Relaxed structures: FrTlCl3

In FrTlCl3, one Fr atom in 6 was replaced by Rb, Cs or Ba. All runs used one cell of 30 atoms, in which the atoms and the lattice relaxed.

FrTlCl3 (R-3), relaxed in r2SCAN (VASP):
{"group": "R-3", "cell": {"a": 7.974, "c": 19.108}, "sites": [["Cl", "18f", 0.0263, 0.4791, 0.7453], ["Fr", "6c", 0, 0, 0.2494], ["Tl", "3a", 0, 0, 0], ["Tl", "3b", 0, 0, 0.5]]}

FrTlCl3 (R-3), relaxed in mBEEF (VASP):
{"group": "R-3", "cell": {"a": 8.05, "c": 19.385}, "sites": [["Cl", "18f", 0.0285, 0.4798, 0.7443], ["Fr", "6c", 0, 0, 0.2498], ["Tl", "3a", 0, 0, 0], ["Tl", "3b", 0, 0, 0.5]]}

FrTlCl3 (R-3), relaxed in HSE06 (our DFT code):
{"group": "R-3", "cell": {"a": 8.035, "c": 19.327}, "sites": [["Cl", "18f", 0.0302, 0.4793, 0.7441], ["Fr", "6c", 0, 0, 0.2495], ["Tl", "3a", 0, 0, 0], ["Tl", "3b", 0, 0, 0.5]]}

FrTlCl3 (R-3), relaxed in PBE0-1/3 (our DFT code):
{"group": "R-3", "cell": {"a": 8.015, "c": 19.259}, "sites": [["Cl", "18f", 0.0313, 0.4799, 0.744], ["Fr", "6c", 0, 0, 0.2495], ["Tl", "3a", 0, 0, 0], ["Tl", "3b", 0, 0, 0.5]]}

Rb substituting for Fr in FrTlCl3 (R-3), 1 in 6, relaxed in PBEsol (our DFT code) (doubtful: the result may have an error that comes from the set-up or the analysis):
30
Lattice="3.9517 -6.8446 0 -3.9517 -6.8446 0 0 0 -18.6398" pbc="T T T"
Tl 0 0 -18.611
Cl -0.323 -11.59 -17.091
Cl 2.295 -8.174 -17.091
Cl -1.972 -7.614 -17.091
Fr 0 -4.563 -17.062
Tl 0 -9.126 -15.44
Rb 0 0 -14.299
Cl 0.607 -6.614 -13.94
Cl -2.08 -4.064 -13.94
Cl 1.473 -3.012 -13.94
Tl 0 -4.563 -12.441
Cl -1.579 -5.981 -10.933
Cl 2.018 -5.221 -10.933
Cl -0.439 -2.487 -10.933
Fr 0 -9.126 -10.833
Tl 0 0 -9.391
Fr 0 -4.563 -7.789
Cl 0.302 -11.249 -7.703
Cl -1.99 -8.326 -7.703
Cl 1.688 -7.803 -7.703
Tl 0 -9.126 -6.224
Cl -1.677 -10.441 -4.714
Cl 1.978 -9.921 -4.714
Cl -0.301 -7.016 -4.714
Fr 0 0 -4.657
Tl 0 -4.563 -3.099
Fr 0 -9.126 -1.557
Cl 1.965 -6.06 -1.458
Cl -2.279 -5.516 -1.458
Cl 0.314 -2.113 -1.458

Rb substituting for Fr in FrTlCl3 (R-3), 1 in 6, relaxed in r2SCAN (VASP) (doubtful: the result may have an error that comes from the set-up or the analysis):
30
Lattice="3.9994 -6.9272 0 -3.9994 -6.9272 0 0 0 -18.847" pbc="T T T"
Tl 0 0 -18.804
Cl -0.312 -11.748 -17.282
Cl 2.331 -8.25 -17.282
Cl -2.02 -7.71 -17.282
Fr 0 -4.618 -17.26
Tl 0 -9.236 -15.612
Rb 0 0 -14.401
Cl 0.605 -6.673 -14.096
Cl -2.082 -4.114 -14.096
Cl 1.477 -3.067 -14.096
Tl 0 -4.618 -12.591
Cl -1.598 -6.03 -11.086
Cl 2.022 -5.296 -11.086
Cl -0.424 -2.528 -11.086
Fr 0 -9.236 -10.98
Tl 0 0 -9.494
Fr 0 -4.618 -7.876
Cl 0.292 -11.363 -7.779
Cl -1.988 -8.426 -7.779
Cl 1.696 -7.92 -7.779
Tl 0 -9.236 -6.292
Cl -1.688 -10.547 -4.78
Cl 1.979 -10.042 -4.78
Cl -0.291 -7.119 -4.78
Fr 0 0 -4.706
Tl 0 -4.618 -3.128
Fr 0 -9.236 -1.56
Cl 2.014 -6.131 -1.452
Cl -2.317 -5.606 -1.452
Cl 0.303 -2.118 -1.452

Rb substituting for Fr in FrTlCl3 (R-3), 1 in 6, relaxed in mBEEF (VASP) (doubtful: the result may have an error that comes from the set-up or the analysis):
30
Lattice="4.0383 -6.9946 0 -4.0383 -6.9946 0 0 0 -19.0921" pbc="T T T"
Tl 0 0 -19.045
Cl -0.336 -11.883 -17.519
Cl 2.382 -8.339 -17.519
Cl -2.046 -7.756 -17.519
Fr 0 -4.663 -17.483
Tl 0 -9.326 -15.809
Rb 0 0 -14.583
Cl 0.645 -6.717 -14.258
Cl -2.101 -4.195 -14.258
Cl 1.456 -3.078 -14.258
Tl 0 -4.663 -12.76
Cl -1.578 -6.109 -11.256
Cl 2.042 -5.307 -11.256
Cl -0.463 -2.573 -11.256
Fr 0 -9.326 -11.126
Tl 0 0 -9.636
Fr 0 -4.663 -7.98
Cl 0.314 -11.456 -7.865
Cl -2.001 -8.533 -7.865
Cl 1.688 -7.989 -7.865
Tl 0 -9.326 -6.376
Cl -1.68 -10.656 -4.86
Cl 1.991 -10.116 -4.86
Cl -0.311 -7.207 -4.86
Fr 0 0 -4.764
Tl 0 -4.663 -3.174
Fr 0 -9.326 -1.575
Cl 2.039 -6.217 -1.448
Cl -2.365 -5.652 -1.448
Cl 0.327 -2.12 -1.448

Rb substituting for Fr in FrTlCl3 (R-3), 1 in 6, relaxed in HSE06 (our DFT code) (doubtful: the result may have an error that comes from the set-up or the analysis):
30
Lattice="4.0338 -6.9868 0 -4.0338 -6.9868 0 0 0 -19.035" pbc="T T T"
Tl 0 0 -19.004
Cl -0.349 -11.886 -17.481
Cl 2.4 -8.333 -17.481
Cl -2.051 -7.729 -17.481
Fr 0 -4.658 -17.418
Tl 0 -9.316 -15.758
Rb 0 0 -14.62
Cl 0.638 -6.695 -14.207
Cl -2.083 -4.192 -14.207
Cl 1.445 -3.087 -14.207
Tl 0 -4.658 -12.71
Cl -1.546 -6.1 -11.202
Cl 2.022 -5.275 -11.202
Cl -0.476 -2.598 -11.202
Fr 0 -9.316 -11.051
Tl 0 0 -9.606
Fr 0 -4.658 -7.965
Cl 0.329 -11.429 -7.834
Cl -1.994 -8.544 -7.834
Cl 1.665 -7.974 -7.834
Tl 0 -9.316 -6.353
Cl -1.658 -10.653 -4.841
Cl 1.987 -10.083 -4.841
Cl -0.329 -7.211 -4.841
Fr 0 0 -4.755
Tl 0 -4.658 -3.166
Fr 0 -9.316 -1.594
Cl 2.042 -6.233 -1.451
Cl -2.385 -5.638 -1.451
Cl 0.344 -2.102 -1.451

Rb substituting for Fr in FrTlCl3 (R-3), 1 in 6, relaxed in PBE0-1/3 (our DFT code) (doubtful: the result may have an error that comes from the set-up or the analysis):
30
Lattice="4.0243 -6.9703 0 -4.0243 -6.9703 0 0 0 -18.9709" pbc="T T T"
Tl 0 0 -18.937
Cl -0.351 -11.865 -17.423
Cl 2.402 -8.312 -17.423
Cl -2.051 -7.704 -17.423
Fr 0 -4.647 -17.357
Tl 0 -9.294 -15.701
Rb 0 0 -14.58
Cl 0.642 -6.668 -14.16
Cl -2.071 -4.193 -14.16
Cl 1.429 -3.08 -14.16
Tl 0 -4.647 -12.668
Cl -1.533 -6.089 -11.163
Cl 2.016 -5.253 -11.163
Cl -0.483 -2.598 -11.163
Fr 0 -9.294 -11.01
Tl 0 0 -9.573
Fr 0 -4.647 -7.941
Cl 0.331 -11.391 -7.803
Cl -1.982 -8.532 -7.803
Cl 1.651 -7.958 -7.803
Tl 0 -9.294 -6.331
Cl -1.64 -10.624 -4.83
Cl 1.972 -10.049 -4.83
Cl -0.332 -7.208 -4.83
Fr 0 0 -4.74
Tl 0 -4.647 -3.156
Fr 0 -9.294 -1.591
Cl 2.041 -6.225 -1.443
Cl -2.387 -5.625 -1.443
Cl 0.347 -2.09 -1.443

Cs substituting for Fr in FrTlCl3 (R-3), 1 in 6, relaxed in PBEsol (our DFT code):
30
Lattice="3.9458 -6.8343 0 -3.9458 -6.8343 0 0 0 -18.7757" pbc="T T T"
Tl 0 0 -18.763
Cl -0.308 -11.562 -17.259
Cl 2.276 -8.154 -17.259
Cl -1.968 -7.621 -17.259
Fr 0 -4.556 -17.181
Tl 0 -9.112 -15.635
Cs 0 0 -14.127
Cl 0.377 -6.661 -14.021
Cl -2.011 -3.83 -14.021
Cl 1.634 -3.178 -14.021
Tl 0 -4.556 -12.529
Cl -1.674 -5.888 -11.038
Cl 1.99 -5.341 -11.038
Cl -0.316 -2.44 -11.038
Fr 0 -9.112 -10.934
Tl 0 0 -9.397
Fr 0 -4.556 -7.858
Cl 0.306 -11.225 -7.757
Cl -1.983 -8.321 -7.757
Cl 1.677 -7.791 -7.757
Tl 0 -9.112 -6.26
Cl -1.676 -10.433 -4.763
Cl 1.982 -9.904 -4.763
Cl -0.306 -7 -4.763
Fr 0 0 -4.663
Tl 0 -4.556 -3.125
Fr 0 -9.112 -1.585
Cl 1.963 -6.044 -1.485
Cl -2.27 -5.513 -1.485
Cl 0.306 -2.112 -1.485

Cs substituting for Fr in FrTlCl3 (R-3), 1 in 6, relaxed in r2SCAN (VASP):
30
Lattice="3.9826 -6.8981 0 -3.9826 -6.8981 0 0 0 -19.1197" pbc="T T T"
Tl 0 0 -19.105
Cl -0.234 -11.675 -17.597
Cl 2.263 -8.161 -17.597
Cl -2.029 -7.756 -17.597
Fr 0 -4.599 -17.513
Tl 0 -9.197 -15.917
Cs 0 0 -14.379
Cl 0.326 -6.712 -14.257
Cl -1.993 -3.824 -14.257
Cl 1.667 -3.26 -14.257
Tl 0 -4.599 -12.756
Cl -1.697 -5.904 -11.261
Cl 1.979 -5.415 -11.261
Cl -0.282 -2.477 -11.261
Fr 0 -9.197 -11.15
Tl 0 0 -9.576
Fr 0 -4.599 -7.98
Cl 0.225 -11.325 -7.877
Cl -1.954 -8.328 -7.877
Cl 1.73 -7.939 -7.877
Tl 0 -9.197 -6.376
Cl -1.729 -10.453 -4.873
Cl 1.951 -10.067 -4.873
Cl -0.222 -7.072 -4.873
Fr 0 0 -4.772
Tl 0 -4.599 -3.181
Fr 0 -9.197 -1.593
Cl 2.029 -6.034 -1.488
Cl -2.257 -5.639 -1.488
Cl 0.228 -2.124 -1.488

Cs substituting for Fr in FrTlCl3 (R-3), 1 in 6, relaxed in mBEEF (VASP):
30
Lattice="4.0275 -6.9759 0 -4.0275 -6.9759 0 0 0 -19.3151" pbc="T T T"
Tl 0 0 -19.296
Cl -0.275 -11.829 -17.788
Cl 2.327 -8.276 -17.788
Cl -2.052 -7.799 -17.788
Fr 0 -4.651 -17.687
Tl 0 -9.301 -16.077
Cs 0 0 -14.525
Cl 0.366 -6.766 -14.388
Cl -2.015 -3.91 -14.388
Cl 1.649 -3.276 -14.388
Tl 0 -4.651 -12.89
Cl -1.677 -5.992 -11.392
Cl 2 -5.432 -11.392
Cl -0.324 -2.528 -11.392
Fr 0 -9.301 -11.259
Tl 0 0 -9.678
Fr 0 -4.651 -8.068
Cl 0.266 -11.43 -7.945
Cl -1.977 -8.467 -7.945
Cl 1.711 -8.006 -7.945
Tl 0 -9.301 -6.442
Cl -1.709 -10.593 -4.937
Cl 1.973 -10.136 -4.937
Cl -0.264 -7.175 -4.937
Fr 0 0 -4.815
Tl 0 -4.651 -3.213
Fr 0 -9.301 -1.614
Cl 2.054 -6.148 -1.489
Cl -2.323 -5.681 -1.489
Cl 0.27 -2.124 -1.489

Cs substituting for Fr in FrTlCl3 (R-3), 1 in 6, relaxed in HSE06 (our DFT code):
30
Lattice="4.028 -6.9767 0 -4.028 -6.9767 0 0 0 -19.1904" pbc="T T T"
Tl 0 0 -19.177
Cl -0.33 -11.858 -17.676
Cl 2.378 -8.31 -17.676
Cl -2.048 -7.739 -17.676
Fr 0 -4.651 -17.561
Tl 0 -9.302 -15.974
Cs 0 0 -14.453
Cl 0.417 -6.739 -14.299
Cl -2.016 -3.968 -14.299
Cl 1.6 -3.246 -14.299
Tl 0 -4.651 -12.804
Cl -1.636 -6.019 -11.309
Cl 2.003 -5.384 -11.309
Cl -0.366 -2.55 -11.309
Fr 0 -9.302 -11.172
Tl 0 0 -9.612
Fr 0 -4.651 -8.029
Cl 0.324 -11.406 -7.894
Cl -1.984 -8.531 -7.894
Cl 1.66 -7.97 -7.894
Tl 0 -9.302 -6.399
Cl -1.66 -10.634 -4.9
Cl 1.983 -10.074 -4.9
Cl -0.323 -7.199 -4.9
Fr 0 0 -4.768
Tl 0 -4.651 -3.193
Fr 0 -9.302 -1.62
Cl 2.042 -6.207 -1.484
Cl -2.369 -5.642 -1.484
Cl 0.327 -2.105 -1.484

Cs substituting for Fr in FrTlCl3 (R-3), 1 in 6, relaxed in PBE0-1/3 (our DFT code):
30
Lattice="4.0177 -6.9588 0 -4.0177 -6.9588 0 0 0 -19.1081" pbc="T T T"
Tl 0 0 -19.093
Cl -0.334 -11.837 -17.604
Cl 2.383 -8.289 -17.604
Cl -2.048 -7.71 -17.604
Fr 0 -4.639 -17.484
Tl 0 -9.278 -15.907
Cs 0 0 -14.393
Cl 0.422 -6.714 -14.237
Cl -2.007 -3.967 -14.237
Cl 1.586 -3.237 -14.237
Tl 0 -4.639 -12.75
Cl -1.624 -6.003 -11.262
Cl 1.993 -5.364 -11.262
Cl -0.369 -2.551 -11.262
Fr 0 -9.278 -11.124
Tl 0 0 -9.57
Fr 0 -4.639 -7.996
Cl 0.329 -11.368 -7.858
Cl -1.974 -8.518 -7.858
Cl 1.645 -7.949 -7.858
Tl 0 -9.278 -6.371
Cl -1.646 -10.608 -4.881
Cl 1.974 -10.039 -4.881
Cl -0.328 -7.188 -4.881
Fr 0 0 -4.745
Tl 0 -4.639 -3.179
Fr 0 -9.278 -1.614
Cl 2.042 -6.201 -1.474
Cl -2.373 -5.626 -1.474
Cl 0.332 -2.09 -1.474

Ba substituting for Fr in FrTlCl3 (R-3), 1 in 6, spin-polarized, relaxed in PBEsol (our DFT code) (doubtful: the result may have an error that comes from the set-up or the analysis):
30
Lattice="4.0088 -6.9435 0 -4.0088 -6.9435 0 0 0 -18.146" pbc="T T T"
Tl 0 0 -18.029
Fr 0 -4.629 -16.585
Cl -0.561 -11.92 -16.416
Cl 2.586 -8.413 -16.416
Cl -2.025 -7.441 -16.416
Tl 0 -9.258 -15.114
Cl 0.936 -6.814 -13.749
Cl -2.36 -4.347 -13.749
Cl 1.425 -2.726 -13.749
Ba 0 0 -13.554
Tl 0 -4.629 -12.211
Cl -1.846 -6.34 -10.914
Cl 2.405 -5.372 -10.914
Cl -0.559 -2.175 -10.914
Fr 0 -9.258 -10.602
Tl 0 0 -9.116
Fr 0 -4.629 -7.658
Cl 0.412 -11.374 -7.489
Cl -2.039 -8.557 -7.489
Cl 1.627 -7.843 -7.489
Tl 0 -9.258 -6.026
Cl -1.643 -10.654 -4.52
Cl 2.031 -9.982 -4.52
Cl -0.388 -7.137 -4.52
Fr 0 0 -4.541
Tl 0 -4.629 -2.943
Fr 0 -9.258 -1.547
Cl 1.962 -6.295 -1.357
Cl -2.424 -5.495 -1.357
Cl 0.462 -2.097 -1.357
